Relaxed structures: Cmcm LaRh(010) on Pm-3m KMgF3(100)

1 cell of LaRh(010) on 1 of KMgF3(100), with [001] along [010]; the film is strained by −0.4% and −3.6% in the plane and +3.3% along its normal. The learned potential PET-MAD placed the film on the substrate, for up to three pairs of terminations. DFT then relaxed up to 6 Å on each side of the interface, with the rest of the substrate held and the rest of the film rigid, and the same atoms of each slab alone.

The interface (15 F, 5 K, 4 La, 5 Mg and 4 Rh atoms), relaxed in r2SCAN+rVV10:
33
Lattice="3.95 0 0 0 3.95 0 0 0 43.2" pbc="T T F"
F 1.971 1.975 7.038
K 3.949 3.949 7.113
F 1.974 0 9.033
Mg 1.972 1.975 9.017
F 3.948 1.975 9.032
F 1.973 1.975 11.01
K 3.947 3.946 11.021
F 1.975 0 12.996
F 0 1.975 12.996
Mg 1.975 1.975 12.996
K 0 0 14.971
F 1.975 1.975 14.971
F 1.975 0 16.946
F 0 1.975 16.946
Mg 1.975 1.975 16.946
K 0 0 18.921
F 1.975 1.975 18.921
F 1.975 0.001 20.902
F 0 1.975 20.902
Mg 1.975 1.976 20.908
K 0 0.001 22.86
F 1.975 1.976 22.895
F 1.975 0.002 24.841
F 0 1.977 24.825
Mg 1.975 1.977 24.913
La 3.95 0.004 27.088
Rh 1.973 1.984 27.836
Rh 3.948 1.997 29.821
La 1.976 0.018 30.423
La 0.001 1.994 33.096
Rh 1.975 0.022 33.649
Rh 3.946 3.949 35.725
La 1.978 1.98 36.314

The strained slab of Cmcm LaRh(010) alone (4 La and 4 Rh atoms), relaxed in r2SCAN+rVV10:
8
Lattice="3.95 0 0 0 3.95 0 0 0 22.4" pbc="T T F"
La 0.014 0.035 6.578
Rh 1.981 1.998 7.206
Rh 0.007 2.013 9.241
La 1.985 0.035 9.827
La 0.01 2.011 12.486
Rh 1.985 0.039 13.039
Rh 0.005 0.016 15.115
La 1.988 1.996 15.704

The interface (15 F, 5 K, 4 La, 5 Mg and 4 Rh atoms), relaxed in r2SCAN+rVV10:
33
Lattice="3.95 0 0 0 3.95 0 0 0 43.2" pbc="T T F"
F 3.947 1.976 6.841
F 1.966 3.95 6.841
Mg 1.971 1.976 6.95
K 3.947 3.949 8.835
F 1.974 1.975 8.889
F 1.971 0.001 10.863
Mg 1.976 1.976 10.87
F 3.948 1.975 10.862
K 0 0 12.851
F 1.975 1.975 12.851
F 1.975 0 14.826
F 0 1.975 14.826
Mg 1.975 1.975 14.826
K 0 0 16.801
F 1.975 1.975 16.801
F 1.975 0 18.776
F 0 1.975 18.776
Mg 1.975 1.975 18.776
F 1.974 1.974 20.76
K 3.949 3.949 20.75
F 3.949 1.973 22.727
F 1.974 3.948 22.727
Mg 1.974 1.973 22.758
K 3.948 3.948 24.61
F 1.973 1.973 24.759
La 1.972 1.971 27.413
Rh 3.944 3.945 28.059
Rh 1.969 3.943 30.098
La 3.946 1.969 30.681
La 1.97 3.941 33.349
Rh 3.945 1.969 33.901
Rh 1.966 1.945 35.978
La 3.948 3.926 36.566
